Relaxed structures from a DFT study of interstitial H near the interface of amorphous Al2O3 on amorphous In3GaZn2O8

They can include metastable forms and reference structures, such as a clean host or a free molecule. Learned potentials proposed many of the starting structures, and made any amorphous part.

A periodic cell (Al104Ga20HIn60O316Zn40, charge +1), relaxed in HSE06:
541
Lattice="11 11 0 -11 11 0 0 0 26.1985" pbc="T T T"
O -3.462 9.453 0.243
O 0.327 10.057 0.204
O 0.323 21.064 0.21
O 7.526 9.474 0.253
In -2.742 3.517 0.389
In -2.758 14.525 0.365
O -5.47 7.171 0.624
O 5.527 7.186 0.612
In 2.577 3.743 0.651
In 2.575 14.743 0.657
Zn -4.068 11.22 0.78
Zn 6.901 11.231 0.804
Zn -7.407 11.323 0.762
Zn 3.597 11.339 0.769
O -1.755 5.164 1.029
O -1.766 16.172 1.009
Ga -5.271 16.298 1.032
Ga -5.263 5.285 1.055
In 3.465 7.468 1.104
O 1.314 7.712 1.142
In -1.614 9.086 1.07
O -5.018 14.19 1.123
In 3.46 18.454 1.093
O 1.309 18.712 1.14
In -1.623 20.11 1.07
O 5.983 14.2 1.153
O 3.859 5.223 1.414
In 0.103 6.008 1.412
O 3.862 16.212 1.424
In 0.083 17.022 1.393
Zn 0.065 2.4 1.619
Zn 0.049 13.389 1.601
O -1.808 2.254 1.713
O -1.825 13.259 1.685
O -7.732 9.661 1.75
O 3.264 9.675 1.751
O -7.702 13.018 1.911
O 3.301 13.03 1.931
Zn -9.671 9.713 1.952
Zn 1.325 9.71 1.952
O 1.059 3.961 2.276
O 1.053 14.933 2.279
O -1.527 7.483 2.397
O -5.127 11.114 2.413
O 5.85 11.141 2.446
O -1.558 18.499 2.392
O -2.135 10.497 2.567
O 8.86 10.499 2.59
O -10.126 11.78 2.59
O 0.858 11.782 2.585
Zn -2.526 5.719 2.726
In -5.64 13.109 2.75
O -4.49 16.666 2.745
Zn -2.558 16.743 2.687
O -4.466 5.661 2.76
In 5.348 13.145 2.79
O -7.108 7.245 3.156
O 3.933 7.268 3.167
Zn 4.117 5.144 3.411
Zn 4.098 16.18 3.429
Zn -2.123 2.708 3.54
Ga -0.68 11.072 3.518
Ga 10.331 11.08 3.514
Ga -8.635 12.528 3.484
Ga 2.339 12.532 3.478
Zn -2.141 13.721 3.503
O 0.587 6.493 3.611
In -6.755 9.42 3.586
O 0.252 9.432 3.645
In 4.251 9.456 3.581
O 0.548 17.477 3.595
O 0.243 20.424 3.639
O -3.837 12.952 3.941
O -1.549 4.489 4.03
O 7.152 12.976 3.954
O -1.582 15.506 3.994
Ga -0.785 7.722 4.102
In -3.748 10.679 4.117
Ga -0.811 18.727 4.092
O -4.879 8.921 4.209
O 6.123 8.953 4.21
In 7.267 10.706 4.152
O -6.28 14.472 4.159
O 4.709 14.523 4.217
In 0.66 4.425 4.309
Zn 2.332 7.091 4.307
O -7.446 11.338 4.29
O 3.512 11.345 4.309
In 0.631 15.416 4.29
Zn 2.287 18.089 4.29
O -0.973 1.472 4.62
In -4.564 6.888 4.578
In 6.371 6.92 4.553
O -0.963 12.498 4.601
O 2.683 5.253 4.84
O 1.777 2.56 4.895
O 1.775 13.558 4.911
O 2.614 16.256 4.862
O -2.457 7.139 4.986
O -2.493 18.133 4.986
O -8.076 8.681 5.229
O 2.919 8.71 5.241
Zn 1.162 9.479 5.413
Zn 1.162 20.46 5.394
O -2.157 10.168 5.541
O 8.838 10.162 5.593
In -4.708 13.894 5.589
In 6.327 13.884 5.634
O -4.125 4.987 5.687
O -4.212 16.006 5.652
O -0.169 8.084 5.894
O -0.168 19.04 5.874
Zn -6.635 11.499 6.041
O -4.591 11.505 5.999
Zn 4.37 11.492 6.037
O 6.379 11.494 6.004
In -2.13 16.075 5.979
In -2.022 4.959 6.065
In 3.103 3.865 6.234
In 3.157 14.856 6.2
O 0.13 4.852 6.287
O -5.836 6.916 6.255
O 5.147 6.948 6.265
O 0.022 15.76 6.285
In -1.927 12.07 6.402
Zn 1.17 1.569 6.537
In 9.167 12.037 6.497
Zn 1.275 12.523 6.547
O -6.474 13.384 6.611
O 4.531 13.367 6.626
O -2.901 13.976 6.723
O -2.876 2.94 6.765
In -2.119 8.393 6.801
H -0.341 14.223 6.821
In -2.111 19.413 6.836
O -9.857 10.63 6.876
O 1.003 10.672 6.898
Zn 0.373 6.568 7.072
In -7.109 8.238 7.104
In 3.879 8.261 7.123
Zn 0.345 17.523 7.064
Zn -5.131 5.465 7.313
O -0.393 13.345 7.285
Zn -5.168 16.478 7.311
O -0.395 2.047 7.489
O -1.653 6.405 7.635
O -6.645 10.264 7.577
O 4.32 10.287 7.597
O -1.662 17.405 7.618
O 2.136 2.795 7.767
O 2.123 13.791 7.776
O 1.767 7.776 7.866
O 1.776 18.715 7.851
O 7.176 8.728 7.951
O -3.787 8.755 7.959
In 6.46 10.749 8.01
In -4.521 10.76 7.998
O 4.167 4.698 8.087
O 4.172 15.685 8.07
Ga 0.935 20.433 8.225
Ga 0.907 9.465 8.264
O -2.559 11.612 8.345
O 8.383 11.54 8.413
In -6.981 13.509 8.703
In 4.031 13.523 8.714
O -0.837 9.145 8.828
In -3.22 13.792 8.833
O -0.813 20.1 8.775
O -4.176 4.821 8.921
O -5.015 12.701 8.926
O 5.979 12.706 8.938
In 7.794 13.768 8.862
O -4.166 15.817 8.903
In 0.374 2.986 9.124
O -6.599 7.998 9.192
O 4.38 8.008 9.207
In 0.412 14.017 9.186
Zn -2.35 16.578 9.239
Zn -2.355 5.583 9.253
O -1.56 3.829 9.725
O -1.533 14.813 9.687
Zn 2.259 7.508 9.818
In -4.43 8.127 9.846
In 6.559 8.118 9.843
O -9.149 9.604 9.823
O 1.862 9.617 9.837
In -7.009 10.055 9.836
Zn 2.251 18.49 9.807
In 3.998 10.069 9.858
O -7.676 12.005 9.954
O 3.348 12.032 9.988
O -0.012 12.164 10.034
In 4.805 16.219 10.036
In 4.787 5.204 10.052
O -4.888 10.161 10.147
O 6.103 10.146 10.164
In -1.712 11.065 10.166
In 9.274 11.093 10.216
O -0.079 1.264 10.316
Ga -0.866 19.046 10.341
O 1.797 3.774 10.399
O -2.509 7.188 10.411
Ga -0.868 8.052 10.369
O 1.841 14.795 10.411
O -2.508 18.178 10.395
O 0.509 6.914 10.639
O 0.501 17.892 10.623
Zn -9.421 11.42 10.654
Zn 1.603 11.411 10.664
O -6.402 14.246 10.705
O 4.614 14.271 10.72
Zn -5.038 12.606 10.915
Zn 5.956 12.644 10.939
O -2.992 12.66 10.863
O 7.975 12.68 10.901
O 3.194 17.324 11.045
O 3.188 6.323 11.051
O -5.009 6.518 11.126
O 5.982 6.51 11.122
O -1.162 9.528 11.532
O -1.173 20.505 11.516
Ga -8.031 13.838 11.582
Ga 2.999 13.836 11.599
In -1.808 2.985 11.909
In 1.391 5.34 11.858
In 1.4 16.348 11.865
O -7.274 9.53 12.008
O 3.719 9.536 12.019
In -1.868 13.979 11.955
Zn -3.165 6.427 12.165
Zn -3.175 17.442 12.155
In -6.527 7.478 12.292
In 4.466 7.478 12.296
O -8.888 12.359 12.295
O 2.067 12.38 12.277
O -0.166 3.996 12.443
O -0.18 14.97 12.41
O -3.063 4.563 12.628
O -3.099 15.57 12.61
O -4.788 8.539 12.736
O 6.207 8.535 12.737
O -5.629 12.214 12.684
O 5.336 12.222 12.699
O 2.903 4.163 12.849
Zn -5.496 10.325 12.823
Zn 5.504 10.329 12.822
O 2.893 15.155 12.868
O -0.971 1.411 13.303
Ga -1.092 8.986 13.319
O -0.976 12.394 13.28
Ga -1.095 19.977 13.308
O -2.319 7.604 13.511
O -2.324 18.598 13.508
Ga 0.851 1.458 13.594
Ga 0.84 12.458 13.603
In -8.542 9.442 13.655
In 2.458 9.44 13.668
O 0.61 19.397 13.736
O 0.609 8.401 13.753
O 0.858 5.692 14.002
O 3.4 7.527 14.014
O 0.834 16.695 13.971
O 3.397 18.519 14.005
Al -0.066 15.227 14.138
Al -0.049 4.227 14.169
Ga -5.093 13.037 14.209
Ga 5.905 13.038 14.218
Al -3.487 4.219 14.304
O -5.329 14.877 14.265
O 5.678 14.881 14.26
Al -3.5 15.232 14.298
Zn 3.839 4.473 14.403
O -3.276 13.422 14.409
O 7.714 13.417 14.449
Zn 3.852 15.481 14.403
In -3.889 8.511 14.611
In 7.109 8.514 14.611
O -9.638 10.968 14.552
O 1.367 10.978 14.559
O 0.943 2.894 14.739
O -4.648 10.464 14.691
O 6.347 10.465 14.69
O 0.925 13.903 14.732
O 9.416 9.945 14.826
O -1.579 9.954 14.838
Al 0.725 18.098 14.942
Al 0.728 7.1 14.958
O -1.582 15.51 15.003
O -1.562 4.494 15.052
In -1.861 12.088 15.209
In 9.148 12.089 15.214
O -3.727 5.702 15.374
O -3.738 16.711 15.367
O -7.95 9.376 15.72
O 3.051 9.383 15.73
O 4.041 5.778 15.925
O -0.813 7.266 15.869
Al -7.376 7.629 15.857
Al 3.625 7.635 15.866
O -5.742 12.582 15.932
O 5.25 12.579 15.94
O 4.044 16.775 15.927
Al -2.041 16.971 15.947
O -0.813 18.264 15.856
Al -2.036 5.97 15.966
O -5.389 7.684 15.957
O 5.609 7.689 15.962
O 1.907 6.881 16.217
O 1.903 17.867 16.198
O 3.013 3.537 16.285
Al -1.244 8.975 16.318
Al -9.181 10.534 16.262
Al 1.819 10.539 16.272
Al -4.853 11.07 16.308
Al 6.148 11.072 16.309
O 3.006 14.535 16.284
Al -1.245 19.972 16.307
Al -5.239 5.863 16.413
Al 5.757 5.868 16.414
Al 1.221 2.652 16.503
Al 1.212 13.657 16.495
O -2.935 8.494 16.628
O 8.066 8.49 16.625
O -0.617 2.078 16.681
Al 2.369 5.2 16.71
O -0.628 13.085 16.668
Al 2.367 16.196 16.711
O -3.174 11.427 16.791
O 7.829 11.42 16.792
O 0.282 9.736 16.937
O -8.951 12.152 16.877
O 2.036 12.16 16.887
O 0.281 20.731 16.929
O 0.646 4.327 17.035
Al -6.456 13.88 16.957
Al 4.538 13.878 16.963
O 0.64 15.322 17.042
O -5.266 15.193 17.233
O 5.731 15.191 17.235
Al -1.225 3.594 17.394
O -5.513 9.855 17.401
O 5.488 9.858 17.405
Al -1.228 14.588 17.412
O -2.112 5.176 17.547
Al -4.474 8.285 17.499
Al 6.527 8.289 17.501
O -2.114 16.169 17.523
O -2.963 13.904 17.84
O 8.04 13.905 17.832
O -7.172 7.762 17.864
O 3.832 7.767 17.871
O -4.386 6.422 17.973
O -4.383 17.423 17.974
Al -3.739 4.473 18.122
Al -3.738 15.478 18.119
O -8.421 10.274 18.211
O 2.579 10.282 18.217
Al -6.93 9.415 18.341
Al 4.071 9.421 18.346
Al -3.091 12.248 18.35
Al 7.909 12.25 18.347
O -6.801 13.046 18.449
O 2.531 5.321 18.46
O 4.193 13.051 18.458
O 2.527 16.32 18.46
Al 0.823 9.643 18.677
Al -8.465 12.151 18.707
Al 2.532 12.157 18.717
Al 0.821 20.64 18.668
O 1.422 2.592 18.804
O 1.416 13.593 18.824
Al 2.688 6.982 18.958
Al 2.687 17.98 18.958
Al 1.088 4.39 19.088
Al 1.087 15.39 19.095
O -0.801 3.517 19.185
O 1.312 8.026 19.17
O -4.541 11.633 19.163
O 6.458 11.64 19.165
O -0.809 14.515 19.196
O 1.309 19.022 19.163
O -4.204 8.563 19.253
O 6.798 8.566 19.254
O -0.862 9.118 19.271
O -0.862 20.118 19.27
O -1.679 11.91 19.366
O 9.322 11.91 19.362
Al -0.12 1.873 19.537
O 0.026 5.78 19.452
O 0.021 16.778 19.454
O -10.226 11.226 19.559
O 0.77 11.226 19.573
Al -0.122 12.874 19.555
Al -3.806 6.834 19.7
Al -3.806 17.837 19.701
O -3.519 4.777 19.875
Al -0.354 7.466 19.912
O -3.516 15.778 19.874
Al -0.354 18.466 19.912
Al -1.581 5.069 19.952
O -2.094 6.838 20.033
Al -5.938 12.579 19.963
Al 5.061 12.581 19.97
Al -1.583 16.07 19.964
O -2.094 17.838 20.036
O -6.495 9.396 20.135
O 4.507 9.4 20.139
Al -4.645 10.027 20.284
Al 6.355 10.031 20.288
Al -1.534 10.38 20.261
Al 9.463 10.381 20.258
O -7.662 11.915 20.393
O 3.337 11.918 20.402
O 3.411 6.81 20.555
O 3.409 17.809 20.553
O 1.816 4.339 20.907
O -5.09 6.429 20.881
O 5.91 6.43 20.881
O 1.815 15.343 20.912
O -5.113 13.877 20.964
O 5.888 13.878 20.97
O -3.048 10.237 21.058
O 7.951 10.244 21.059
O 0.429 1.923 21.274
Al -6.201 7.805 21.292
Al 4.801 7.807 21.297
O 0.423 12.924 21.291
Al -4.889 15.676 21.326
Al 6.113 15.676 21.328
O -5.449 11.409 21.381
O 5.552 11.411 21.385
Al -7.227 10.522 21.471
Al 3.772 10.523 21.478
Al -10.068 11.21 21.459
Al 0.93 11.21 21.476
O -1.185 4.659 21.63
Al 2.918 5.527 21.649
O 0.127 7.456 21.626
O -8.938 9.853 21.554
O 2.06 9.854 21.557
O -1.186 15.659 21.639
O 0.13 18.456 21.624
O -0.614 10.425 21.743
O 10.39 10.427 21.734
Al 2.918 16.529 21.653
O -4.868 8.836 21.96
O 6.136 8.837 21.962
Al 1.349 3.121 22.09
Al 1.349 14.125 22.096
O 4.333 4.603 22.22
O 4.333 15.606 22.224
Al -4.521 12.724 22.292
Al 6.483 12.727 22.3
Al 1.675 8.177 22.39
Al 1.674 19.178 22.392
Al 0.082 5.778 22.519
Al 0.082 16.781 22.527
O -7.405 8.281 22.586
O 3.594 8.289 22.586
Al -3.472 9.6 22.642
Al 7.528 9.611 22.646
O -2.862 13.311 22.69
O 8.142 13.319 22.697
O -3.845 4.874 22.838
O 1.855 6.326 22.805
O -3.846 15.874 22.836
O 1.855 17.329 22.811
Al -2.198 4.126 22.985
O -8.267 13.429 23.012
O 2.733 13.437 23.019
Al -2.206 15.115 22.981
O 0.611 4.065 23.335
O -7.043 10.933 23.282
O 3.958 10.943 23.288
O 0.612 15.071 23.34
Al -0.591 9.993 23.43
O -10.015 11.432 23.432
O 0.992 11.432 23.439
Al -0.583 21.013 23.426
O -2.064 8.903 23.462
Al -6.886 14.414 23.515
Al 4.115 14.419 23.522
O -2.058 19.922 23.463
O -3.989 11.098 23.564
O 7.01 11.109 23.567
O -5.445 13.398 23.685
O 5.557 13.404 23.692
O -1.224 5.898 23.755
O -1.219 16.913 23.762
O 0.71 8.817 23.861
Al -8.379 11.866 23.873
Al 2.624 11.875 23.881
O 0.708 19.823 23.862
O -6.035 6.444 24.111
O 4.97 6.459 24.094
Al -4.491 5.764 24.245
Al -6.902 7.909 24.214
Al 4.101 7.922 24.215
Al -2.501 12.486 24.241
Al -4.485 16.783 24.235
Al -5.615 10.803 24.329
Al 5.387 10.823 24.336
Al 8.504 12.504 24.253
Al -1.799 7.385 24.411
Al -1.795 18.403 24.408
O -1.676 3.37 24.606
O -1.202 11.315 24.557
O 9.801 11.328 24.563
O -1.681 14.37 24.598
O -3.489 7.115 24.845
O -5.657 9.103 24.81
O 5.341 9.121 24.81
O -3.489 18.14 24.835
Al 0.058 3.828 24.966
Al 0.053 14.827 24.965
Al 0.505 0.595 25.349
Al 0.506 11.588 25.342
O -7.014 14.385 25.299
O 3.985 14.391 25.307
O 2.78 8.054 25.354
O 2.775 19.05 25.352
O -8.676 11.596 25.546
O -4.431 4.616 25.591
Al 0.98 8.407 25.62
O 2.325 11.609 25.555
O -3.569 12.788 25.637
Al -5.346 13.566 25.585
Al 5.667 13.596 25.595
O -4.422 15.647 25.589
Al 0.976 19.414 25.621
O 7.435 12.798 25.652
O -0.778 7.774 25.787
Al -4.502 8.208 25.818
Al 6.498 8.226 25.813
O -5.837 11.751 25.818
O 5.167 11.769 25.829
O 0.425 13.304 25.846
O -0.783 18.785 25.794
O 0.436 2.31 25.857
O 1.005 4.919 25.98
O 0.999 15.914 25.988
